Relaxed structures from a DFT study of antisite disorder in Pd2Si (P-62m); long-range order parameter 0.76, where 1 is ordered and 0 random

They can include metastable forms, forms that only their symmetry keeps from distorting, and reference structures, such as a clean host or a free molecule. Many lattices were held, and may come from another functional. Learned potentials proposed many of the starting structures, and made any amorphous part.

A periodic cell (126 Pd and 63 Si atoms), relaxed in PBEsol with the lattice free:
189
Lattice="-0.0509 -11.3644 6.6709 -10.0727 5.6745 6.728 -10.0887 -5.7539 -10.049" pbc="T T T"
Si -10.273 -5.895 -8.35
Pd -9.311 -4.3 -6.911
Pd -9.144 -7.387 -6.73
Pd -11.98 -5.705 -6.691
Si -13.431 -3.746 -6.678
Pd -6.804 -3.76 -6.345
Pd -10.644 -11.6 -5.288
Pd -14.217 -5.665 -5.074
Si -10.095 -5.554 -5.107
Pd -11.394 -3.423 -5.062
Pd -14.469 -2.258 -5.123
Pd -11.284 -7.756 -4.999
Pd -7.66 -6.142 -4.677
Si -7.079 -3.644 -4.058
Si -10.113 -9.673 -3.885
Si -5.539 -5.54 -3.762
Pd -12.475 -9.756 -3.592
Pd -8.478 -11.423 -3.45
Pd -15.813 -4.08 -3.503
Si -13.437 -7.515 -3.429
Pd -11.96 -5.617 -3.413
Si -13.436 -3.73 -3.429
Si -10.086 -13.357 -3.287
Si -9.493 -7.185 -3.28
Pd -15.822 -7.085 -3.311
Si -16.639 -1.816 -3.339
Pd -12.565 -1.526 -3.263
Pd -9.295 -4.27 -3.139
Si -10.258 -2.016 -3.103
Pd -19.126 -1.601 -3.138
Si -7.007 -7.786 -2.65
Si -13.326 -11.404 -1.99
Pd -10.831 -11.273 -1.925
Pd -8.931 -9.093 -1.891
Si -4.215 -5.957 -1.881
Pd -7.44 -2.462 -1.899
Pd -11.642 -14.962 -1.84
Pd -8.187 -13.66 -1.781
Pd -14.475 -9.092 -1.834
Pd -11.614 -7.849 -1.686
Si -16.604 -5.525 -1.696
Si -19.676 -3.682 -1.7
Si -10.419 -5.722 -1.553
Pd -14.107 -5.368 -1.63
Pd -17.463 -3.199 -1.585
Pd -17.302 -0.159 -1.571
Pd -11.593 -3.517 -1.518
Pd -14.674 -2.307 -1.473
Si -13.469 -0.107 -1.488
Pd -4.599 -3.296 -1.365
Pd -10.954 -0.183 -1.42
Pd -6.748 -10.489 -1.293
Si -7.437 -6.035 -0.906
Si -10.148 -13.374 -0.369
Pd -14.953 -11.495 -0.328
Pd -15.783 -7.201 -0.216
Pd -18.486 -5.511 -0.182
Pd -9.179 -4.186 -0.202
Pd -12.424 -12.82 -0.142
Pd -8.78 -11.493 -0.101
Pd -12.522 -9.949 -0.086
Pd -1.776 -0.251 -0.089
Si -13.444 -7.663 0.001
Si -2.83 -4.438 -0.046
Si -10.196 -1.995 0.05
Pd -8.566 -0.233 0.038
Pd -16.818 -9.654 0.083
Si -10.202 -9.604 0.132
Pd -6.708 -8.089 0.074
Pd -9.381 -7.234 0.071
Si -6.782 -3.697 0.096
Pd -12.017 -5.706 0.22
Si -16.674 -1.734 0.161
Pd -5.306 -5.54 0.274
Pd -15.893 -4.239 0.307
Si -13.528 -3.822 0.269
Pd -5.948 -1.458 0.31
Pd -15.065 0.007 0.283
Si -3.557 -1.773 0.361
Pd -12.573 -1.622 0.361
Pd -4.894 -10.181 0.527
Pd -16.99 -12.286 1.237
Si -18.548 -10.553 1.396
Si -18.114 -3.716 1.449
Pd -18.637 -7.937 1.505
Si -13.465 -11.365 1.588
Pd -4.065 0.328 1.577
Pd -8.822 -13.56 1.698
Pd -14.493 -8.996 1.705
Si -16.813 -6.24 1.665
Pd -7.781 -5.509 1.727
Si -6.796 0.332 1.698
Pd -6.808 -11.748 1.816
Pd -10.853 -11.414 1.751
Pd -8.443 -9.491 1.81
Pd -11.498 -8.057 1.77
Pd -14.253 -5.945 1.813
Si -10.215 -5.873 1.794
Pd -1.13 -5.324 1.767
Pd -8.196 -2.431 1.807
Pd -8.609 1.999 1.78
Pd -4.581 -8.008 1.917
Pd -11.112 -3.547 1.913
Pd -1.624 -2.37 1.868
Pd -10.819 0.132 1.862
Pd -4.293 -3.52 1.987
Pd -14.904 -2.078 1.982
Si -13.253 0.069 1.975
Si -3.561 -5.91 2.099
Pd -14.532 2.198 2.11
Si -6.883 -7.819 2.515
Pd -16.871 -9.652 2.887
Pd -16.245 -4.173 2.998
Si -13.586 -3.915 3.091
Pd -2.187 -7.554 3.238
Si -6.527 -3.692 3.244
Pd -5.832 -1.373 3.19
Si -5.664 -13.012 3.343
Si -9.063 -4.139 3.345
Si -10.141 -1.763 3.338
Pd -15.081 -11.481 3.351
Pd -9.118 -7.312 3.407
Pd -5.713 -5.894 3.379
Pd -11.951 -5.769 3.416
Pd -5.838 1.661 3.397
Pd -19.398 -10.083 3.543
Pd -12.59 -10.009 3.455
Pd -5.892 -9.854 3.486
Si -10.193 -9.636 3.472
Pd -12.558 -1.685 3.503
Pd -8.439 -0.108 3.455
Si -13.583 -7.708 3.585
Pd -16.018 -7.216 3.6
Si -3.446 -1.782 3.571
Pd -8.766 -11.568 3.655
Si -3.471 -9.63 3.67
Si -10.038 1.751 3.724
Si -1.697 -3.942 3.776
Si -13.115 3.523 3.756
Pd -12.45 1.274 4.034
Pd -3.322 -5.43 4.4
Pd -14.236 -5.547 4.816
Pd -14.798 -2.646 4.875
Pd -8.059 2.324 4.949
Pd -4.279 -11.68 4.994
Si -6.836 -11.393 5.049
Pd -14.827 -9.302 5.042
Pd -11.362 -8.085 4.983
Pd -4.6 -7.914 4.991
Pd -10.852 -3.571 5.004
Pd -4.865 -3.318 4.994
Pd -7.913 -2.404 4.994
Pd -8.213 -9.261 5.118
Pd -1.217 -9.228 5.145
Si -10.158 -5.905 5.059
Pd -7.779 -5.276 5.137
Si -6.737 0.086 5.057
Si -10.485 4.099 5.1
Pd -10.627 -0.549 5.237
Si -6.794 -7.466 6.2
Si -13.065 -3.702 6.173
Pd -10.711 2.007 6.177
Si -3.301 -9.482 6.406
Pd -15.925 -7.139 6.385
Pd -2.345 -7.087 6.433
Si -13.692 -7.713 6.498
Pd -12.063 -5.91 6.478
Pd -5.914 -9.758 6.58
Si -10.184 -9.582 6.618
Pd -5.225 -5.663 6.626
Pd -12.983 -1.274 6.629
Si -9.028 -3.664 6.721
Pd -12.625 -9.843 6.791
Pd -9.254 -7.252 6.752
Pd -8.436 0.247 6.863
Si -6.423 -3.621 6.966
Pd -10.579 -2.162 7.436
Pd -7.851 -5.217 7.98
Pd -4.213 -8.109 8.164
Si -10.541 -5.837 8.308
Pd -7.913 -2.119 8.285
Pd -12.284 -4.056 8.385
Pd -6.741 -7.547 8.566
Pd -13.932 -6.508 8.601
Pd -11.374 -8.16 8.651
Pd -9.704 -4.001 9.608
Si -9.933 -1.618 9.642
Pd -9.168 -6.918 9.921
Pd -11.846 -5.874 10.419

A periodic cell (126 Pd and 63 Si atoms), relaxed in PBEsol with the lattice free:
189
Lattice="-10.115 5.7819 -6.4022 -6.773 -11.7009 -3.266 -6.8396 0.0662 12.9757" pbc="T T T"
Pd -14.293 -6.277 -8.042
Si -16.708 -6.146 -7.88
Pd -13.978 -3.857 -6.758
Pd -11.936 -5.983 -6.639
Pd -16.743 -3.945 -6.591
Si -13.378 -7.93 -6.495
Pd -12.529 1.699 -6.537
Pd -12.75 -1.378 -6.385
Si -16.739 -5.937 -5.042
Pd -11.809 -3.74 -4.927
Pd -10.829 0.364 -4.854
Si -10.41 -5.872 -4.754
Pd -14.23 -5.799 -4.807
Pd -15.002 -1.978 -4.846
Si -13.392 0.218 -4.769
Pd -11.091 3.333 -4.788
Pd -12.139 -7.788 -4.426
Si -10.34 -1.972 -4.401
Si -10.433 -9.427 -3.833
Pd -16.264 -4.154 -3.648
Si -13.775 -3.683 -3.502
Pd -18.579 -5.778 -3.405
Pd -9.427 -4.096 -3.364
Pd -12.561 -1.546 -3.319
Pd -15.146 0.168 -3.184
Pd -11.877 5.604 -3.218
Pd -15.959 -7.261 -3.144
Pd -9.411 -7.269 -3.065
Pd -9.052 -0.501 -3.012
Pd -12.547 1.541 -2.96
Pd -11.926 -5.596 -2.92
Pd -9.066 3.936 -2.933
Si -10.14 1.682 -2.75
Pd -4.853 1.752 -2.725
Si -7.277 -8.224 -2.497
Pd -7.622 1.719 -2.44
Pd -8.674 -10.226 -2.294
Si -13.519 -7.324 -2.327
Pd -16.64 -1.846 -2.32
Pd -4.881 -7.634 -2.073
Pd -7.083 -5.724 -2.12
Pd -7.42 -2.641 -2.059
Si -6.353 -0.259 -2.126
Pd -14.563 -5.229 -1.825
Pd -11.409 -8.413 -1.667
Si -4.17 -3.393 -1.67
Pd -20.879 -5.691 -1.605
Si -17.037 -5.682 -1.563
Pd -18.449 -3.753 -1.509
Si -9.667 -2.232 -1.502
Pd -11.4 3.521 -1.47
Si -13.544 -0.026 -1.401
Pd -14.898 2.22 -1.407
Pd -11.65 -3.523 -1.246
Pd -14.254 -2.347 -1.223
Pd -11.148 -0.353 -1.174
Si -10.362 -6.098 -1.118
Pd -8.931 -4.339 -0.517
Pd -5.416 -1.657 -0.424
Si -8.036 2.403 -0.365
Si -10.106 -10.017 -0.256
Pd -8.757 -7.83 -0.342
Pd -4.86 -5.455 -0.266
Pd -8.203 -0.338 -0.308
Si -6.418 -7.265 -0.223
Pd -12.533 -6.193 -0.223
Si -6.591 -3.93 -0.241
Pd -5.85 1.278 -0.173
Pd -16.059 -7.214 -0.013
Si -13.458 3.996 -0.018
Si -20.207 -3.805 0.124
Si -16.903 -1.947 0.063
Pd -16.141 -4.227 0.211
Si -13.757 -4.217 0.167
Si -2.93 -1.728 0.159
Pd -15.391 -0.066 0.183
Pd -12.768 1.637 0.189
Pd -10.107 1.741 0.331
Pd -18.88 -5.809 0.361
Si -12.387 -1.854 0.453
Pd -10.069 -2.346 0.877
Pd -13.594 -8.191 1.054
Pd -10.222 -5.849 1.248
Pd -10.925 -8.468 1.301
Pd -7.437 -2.589 1.449
Si -6.478 -0.345 1.436
Pd -7.317 -5.654 1.49
Pd -4.025 -0.267 1.56
Pd -12.101 -3.927 1.736
Pd -18.246 -3.412 1.7
Pd -4.438 -3.292 1.664
Pd -11.641 3.827 1.739
Si -16.89 -5.917 1.835
Si -21.194 -5.74 1.846
Pd -14.559 -2.293 1.805
Pd -17.634 -0.203 1.841
Si -13.581 0.051 1.771
Pd -14.947 2.401 1.761
Si -7.463 -8.158 1.853
Pd -11.223 -0.208 1.937
Pd -7.866 2.493 1.92
Pd -14.364 -5.689 1.989
Pd -8.478 -0.142 2.724
Si -10.242 2.038 2.703
Pd -12.605 -10.085 2.994
Si -10.091 -9.71 3.123
Pd -9.179 -4.132 3.095
Pd -5.799 1.294 3.075
Pd -15.869 -7.755 3.172
Pd -9.218 -7.412 3.242
Pd -19.002 -5.772 3.183
Si -13.296 -7.726 3.255
Si -6.657 -3.835 3.286
Si -9.926 -1.919 3.253
Si -13.457 3.884 3.338
Si -16.665 -1.82 3.435
Pd -5.801 -1.552 3.437
Pd -15.253 0.111 3.377
Pd -12.599 1.612 3.373
Si -16.784 2.129 3.377
Pd -16.222 -4.211 3.473
Si -3.365 -1.973 3.516
Pd -15.769 4.543 3.502
Pd -11.912 -5.804 3.627
Si -13.758 -4.115 3.742
Si -20.443 -3.897 3.83
Pd -12.218 -2.212 3.799
Pd -19.024 -1.898 3.782
Pd -8.809 1.86 4.549
Pd -18.347 -8.17 4.728
Si -16.933 -6.157 4.693
Si -20.035 0.03 4.704
Si -7.006 0.125 4.743
Pd -11.361 -8.342 4.807
Si -9.883 -5.668 4.78
Pd -14.75 -2.208 4.846
Pd -3.997 0.124 4.807
Pd -17.593 0.373 4.833
Pd -14.4 -6.223 4.921
Pd -8.134 -2.11 4.918
Si -13.341 -0.22 4.911
Pd -10.716 -0.156 4.86
Pd -14.791 2.413 4.909
Pd -14.313 -9.147 4.994
Pd -7.477 -5.311 4.957
Pd -11.402 3.577 4.957
Si -11.532 -3.767 5.559
Si -18.529 -3.602 5.567
Pd -17.045 -1.928 6.172
Pd -9.159 -7.27 6.342
Pd -16.034 4.479 6.307
Pd -16.346 -4.546 6.393
Pd -5.767 -1.348 6.388
Pd -15.255 0.151 6.427
Pd -12.599 1.458 6.382
Si -10.295 1.836 6.376
Si -16.786 2.05 6.447
Si -13.465 3.777 6.426
Pd -11.826 -6.154 6.469
Pd -13.68 -4.071 6.458
Pd -16.355 -7.494 6.601
Pd -9.244 -4.079 6.615
Si -6.698 -3.706 6.557
Pd -12.329 -1.673 6.628
Si -9.904 -1.742 6.638
Pd -8.415 0.206 6.707
Si -13.496 -7.8 6.757
Pd -12.475 -10.098 6.867
Pd -14.813 2.511 7.93
Pd -14.907 -2.125 7.958
Pd -14.569 -6.085 8.103
Pd -7.742 -2.144 8.147
Pd -14.893 -9.144 8.24
Pd -11.484 -4.055 8.19
Pd -10.788 0.079 8.162
Si -6.428 0.229 8.15
Pd -10.994 -8.188 8.312
Si -9.903 -5.98 8.263
Pd -13.511 0.132 8.561
Si -12.362 -6.183 8.99
Si -13.789 -3.9 8.956
Si -9.756 2.046 8.964
Si -9.731 -1.64 9.459
Pd -9.195 -4.011 9.629
Pd -12.026 -1.925 9.687
Pd -8.325 0.277 9.688
Pd -12.689 -10.1 9.873
Pd -8.198 -1.963 11.314
Si -7.677 0.253 12.013

A periodic cell (126 Pd and 63 Si atoms), relaxed in PBEsol with the lattice free:
189
Lattice="-9.9502 5.6428 3.4425 0.0589 11.308 -10.2038 -9.9634 -5.7296 -10.229" pbc="T T T"
Pd -11.659 5.677 -16.991
Pd -9.213 3.585 -16.903
Pd -9.19 7.153 -16.882
Si -6.719 7.375 -16.669
Si -13.277 7.647 -16.723
Pd -17.531 8.358 -15.571
Si -19.277 10.282 -15.628
Pd -7.473 5.281 -15.33
Si -9.963 5.411 -15.304
Pd -14.643 9.12 -15.329
Pd -13.83 5.805 -15.244
Si -9.7 1.556 -15.144
Pd -11.399 3.385 -15.103
Pd -7.912 8.989 -15.094
Pd -11.472 7.725 -15.028
Pd -17.274 11.316 -14.985
Pd -15.753 4.186 -13.8
Pd -9.06 6.946 -13.698
Pd -15.704 7.05 -13.705
Pd -3.368 9.315 -13.651
Si -13.383 4.078 -13.645
Si -10.105 9.189 -13.573
Si -16.514 9.278 -13.553
Si -6.642 7.442 -13.474
Pd -9.155 3.863 -13.421
Pd -15.045 11.126 -13.407
Si -6.627 3.583 -13.344
Pd -11.56 5.5 -13.328
Pd -5.939 9.818 -13.306
Pd -10.545 1.296 -12.703
Pd -14.147 2.329 -12.202
Si -12.885 0.138 -12.087
Si -16.528 5.623 -11.952
Si -11.163 3.485 -11.901
Pd -14.055 5.625 -11.86
Pd -8.185 8.879 -11.921
Si -13.333 10.801 -11.902
Pd -10.919 10.766 -11.922
Si -6.694 11.593 -11.882
Pd -7.415 5.483 -11.821
Si -9.767 5.815 -11.76
Pd -4.614 7.693 -11.807
Pd -11.124 7.852 -11.761
Pd -7.873 1.988 -11.729
Pd -17.447 7.909 -11.72
Pd -14.695 8.842 -11.73
Pd -14.83 13.302 -11.729
Si -16.357 1.875 -11.421
Si -10.08 -2.08 -11.18
Pd -2.461 10.085 -10.985
Si -10.158 12.777 -10.656
Pd -14.814 0.116 -10.592
Si -6.685 7.493 -10.608
Pd -12.23 1.642 -10.39
Pd -5.908 9.823 -10.396
Si -19.321 3.315 -10.272
Pd -9.225 3.95 -10.251
Pd -15.818 3.976 -10.268
Pd -11.698 5.391 -10.337
Pd -8.472 11.089 -10.265
Pd -12.588 12.354 -10.262
Pd -12.259 -1.363 -10.249
Si -9.823 1.619 -10.243
Si -13.449 3.739 -10.221
Pd -18.266 5.501 -10.191
Si -13.273 7.306 -10.171
Pd -8.558 -0.406 -10.149
Si -6.73 3.586 -10.104
Pd -15.128 11.126 -10.076
Pd -5.77 1.264 -10.02
Si -10.192 9.341 -10.039
Pd -12.581 9.549 -9.961
Pd -5.34 5.665 -9.937
Pd -15.623 6.917 -9.934
Pd -9.008 7.169 -9.884
Pd -9.366 -4.115 -9.833
Si -3.935 8.774 -9.681
Pd -6.135 12.656 -9.705
Si -1.477 11.515 -9.297
Si -16.575 0.758 -8.983
Si -11.482 14.095 -8.969
Pd -3.869 11.128 -8.688
Si -9.933 -1.943 -8.553
Pd -14.498 2.167 -8.556
Si -13.305 0.008 -8.525
Pd -10.794 0.255 -8.465
Pd -8.171 1.985 -8.45
Pd -1.562 9.212 -8.47
Pd -10.54 11.824 -8.538
Pd -11.791 -3.425 -8.441
Pd -14.393 -2.232 -8.404
Si -6.715 -0.178 -8.361
Pd -17.717 3.081 -8.392
Pd -3.182 5.065 -8.441
Si -10.098 5.281 -8.422
Pd -13.888 5.386 -8.355
Si -16.606 5.459 -8.353
Si -6.894 10.647 -8.381
Pd -7.664 -2.491 -8.263
Pd -11.662 3.457 -8.295
Pd -7.617 5.201 -8.26
Pd -11.465 7.267 -8.344
Pd -6.737 8.077 -8.293
Pd -14.774 9.026 -8.21
Si -13.482 11.151 -8.167
Pd -5.396 3.442 -8.149
Pd -9.125 9.528 -7.962
Si -7.355 14.009 -7.945
Pd -4.067 7.585 -7.756
Pd -17.862 -0.653 -7.443
Si -8.84 7.271 -7.386
Pd -11.89 9.769 -7.303
Pd -9.762 14.325 -7.234
Si -3.779 1.666 -7.088
Pd -8.302 11.949 -6.944
Pd -5.57 12.714 -6.947
Pd -15.129 -0.015 -6.83
Pd -8.648 -0.272 -6.706
Pd -15.772 3.986 -6.696
Pd -1.555 7.035 -6.728
Pd -12.274 12.751 -6.703
Pd -12.381 -1.431 -6.632
Pd -6.112 1.331 -6.618
Pd -12.535 1.384 -6.583
Si -10.162 1.683 -6.57
Si -13.47 3.54 -6.593
Pd -9.434 3.899 -6.584
Si -3.099 9.51 -6.628
Pd -5.456 9.862 -6.63
Pd -5.831 -1.538 -6.472
Si -16.709 1.702 -6.51
Si -12.295 5.896 -6.512
Pd -5.35 5.562 -6.422
Si -6.979 3.678 -6.311
Si -3 5.08 -6.121
Si -10.139 -2.052 -6.016
Si -6.209 7.686 -5.873
Pd -13.214 7.932 -5.902
Pd -10.393 7.91 -5.736
Pd -8.028 6.039 -5.568
Pd -7.917 9.337 -5.43
Pd -10.399 10.854 -5.398
Pd -4.199 3.118 -5.222
Pd -0.524 4.963 -5.191
Si -6.636 11.481 -5.213
Si -9.841 13.079 -5.095
Pd -8.295 1.971 -4.99
Si -10.37 5.612 -4.991
Si -13.457 -0.093 -4.893
Pd -4.199 0.226 -4.911
Pd -14.782 2.087 -4.864
Pd -11.706 3.525 -4.877
Pd -4.004 8.032 -4.933
Si -6.829 -0.067 -4.83
Pd -14.05 5.23 -4.832
Pd -10.92 -0.082 -4.749
Si -2.119 6.67 -4.283
Pd -6.537 4.388 -4.048
Pd -4.125 5.524 -3.822
Si -9.589 9.387 -3.749
Pd -6.465 7.185 -3.564
Pd -9.224 4.149 -3.494
Pd -11.881 8.779 -3.514
Pd -8.459 11.68 -3.498
Pd -5.973 1.773 -3.409
Si -10.187 1.871 -3.408
Si -3.173 1.862 -3.426
Pd -9.28 7.051 -3.304
Pd -8.641 -0.115 -3.191
Pd -12.602 1.406 -3.113
Pd -11.88 5.738 -3.068
Pd -1.607 4.138 -2.815
Si -13.405 3.749 -2.644
Pd -7.96 9.246 -1.954
Pd -4.116 3.419 -1.861
Si -6.409 3.599 -1.819
Pd -4.306 0.52 -1.652
Pd -8.287 2.17 -1.667
Pd -11.191 3.333 -1.69
Pd -7.588 5.606 -1.651
Si -9.968 5.507 -1.52
Pd -1.736 1.767 -1.156
Pd -10.997 7.791 -1.218
Si -3.828 2.012 0.15
Pd -11.639 5.603 0.192
Pd -9.423 3.793 0.351
Pd -6.718 4.099 0.489
Pd -8.934 6.706 0.503
Si -10.204 5.396 2.108
